Relaxed crystal structures

TiSi2C3 (R3m), relaxed in HSE06:
{"group": "R3m", "cell": {"a": 3.074, "c": 22.996}, "sites": [["C", "3a", 0, 0, 0], ["Si", "3a", 0, 0, 0.08], ["C", "3a", 0, 0, 0.775], ["Si", "3a", 0, 0, 0.8558], ["C", "3a", 0, 0, 0.5527], ["Ti", "3a", 0, 0, 0.2931]]}

GeSi7C8 (P3m1), relaxed in HSE06:
{"group": "P3m1", "cell": {"a": 6.178, "c": 5.068}, "sites": [["Ge", "1a", 0, 0, 0], ["Si", "3d", 0.4997, 0.5003, -0.0024], ["C", "1a", 0, 0, 0.3889], ["C", "3d", 0.5002, 0.4998, 0.3725], ["Si", "1c", "2/3", "1/3", 0.4973], ["Si", "3d", 0.1679, 0.8321, 0.4989], ["C", "1c", "2/3", "1/3", 0.8734], ["C", "3d", 0.1715, 0.8285, 0.8713]]}

MgSi2C2 (P63/mmc), relaxed in HSE06:
{"group": "P6_3/mmc", "cell": {"a": 3.046, "c": 13.926}, "sites": [["Mg", "2a", 0, 0, 0], ["C", "4f", "1/3", "2/3", 0.1142], ["Si", "4f", "1/3", "2/3", 0.664]]}

MgSi4C4 (P63/mmc), relaxed in HSE06:
{"group": "P6_3/mmc", "cell": {"a": 3.058, "c": 23.986}, "sites": [["Mg", "2a", 0, 0, 0], ["C", "4f", "1/3", "2/3", 0.0663], ["Si", "4f", "1/3", "2/3", 0.5948], ["C", "4f", "1/3", "2/3", 0.6735], ["Si", "4f", "1/3", "2/3", 0.2001]]}

MgSi4C4 (R-3m), relaxed in HSE06:
{"group": "R-3m", "cell": {"a": 3.061, "c": 35.936}, "sites": [["Mg", "3a", 0, 0, 0], ["C", "6c", 0, 0, 0.3776], ["Si", "6c", 0, 0, 0.7299], ["C", "6c", 0, 0, 0.7824], ["Si", "6c", 0, 0, 0.4669]]}

MgSi8C8 (R-3m), relaxed in HSE06:
{"group": "R-3m", "cell": {"a": 3.066, "c": 66.166}, "sites": [["Mg", "3a", 0, 0, 0], ["C", "6c", 0, 0, 0.3574], ["Si", "6c", 0, 0, 0.701], ["C", "6c", 0, 0, 0.7295], ["Si", "6c", 0, 0, 0.4057], ["C", "6c", 0, 0, 0.4342], ["Si", "6c", 0, 0, 0.7771], ["C", "6c", 0, 0, 0.8057], ["Si", "6c", 0, 0, 0.482]]}

LiSiC (P63/mmc), relaxed in HSE06:
{"group": "P6_3/mmc", "cell": {"a": 3.062, "c": 18.116}, "sites": [["Li", "4f", "1/3", "2/3", 0.079], ["C", "4f", "1/3", "2/3", 0.6485], ["Si", "4e", 0, 0, 0.1831]]}

Be2Si2C3 (R3m), relaxed in HSE06:
{"group": "R3m", "cell": {"a": 3.078, "c": 22.97}, "sites": [["C", "3a", 0, 0, 0], ["Si", "3a", 0, 0, 0.3553], ["C", "3a", 0, 0, 0.4422], ["Si", "3a", 0, 0, 0.1318], ["C", "3a", 0, 0, 0.2161], ["Be", "3a", 0, 0, 0.5377], ["Be", "3a", 0, 0, 0.9229]]}

MgSi7C7 (P3m1), relaxed in HSE06:
{"group": "P3m1", "cell": {"a": 3.064, "c": 19.55}, "sites": [["Mg", "1a", 0, 0, 0], ["C", "1b", "1/3", "2/3", 0.0822], ["Si", "1c", "2/3", "1/3", 0.1167], ["C", "1c", "2/3", "1/3", 0.2134], ["Si", "1b", "1/3", "2/3", 0.2454], ["C", "1b", "1/3", "2/3", 0.3422], ["Si", "1c", "2/3", "1/3", 0.3743], ["C", "1c", "2/3", "1/3", 0.4711], ["Si", "1b", "1/3", "2/3", 0.5032], ["C", "1b", "1/3", "2/3", 0.5999], ["Si", "1c", "2/3", "1/3", 0.6321], ["C", "1c", "2/3", "1/3", 0.7289], ["Si", "1b", "1/3", "2/3", 0.7613], ["Si", "1b", "1/3", "2/3", 0.8837], ["C", "1c", "2/3", "1/3", 0.9194]]}
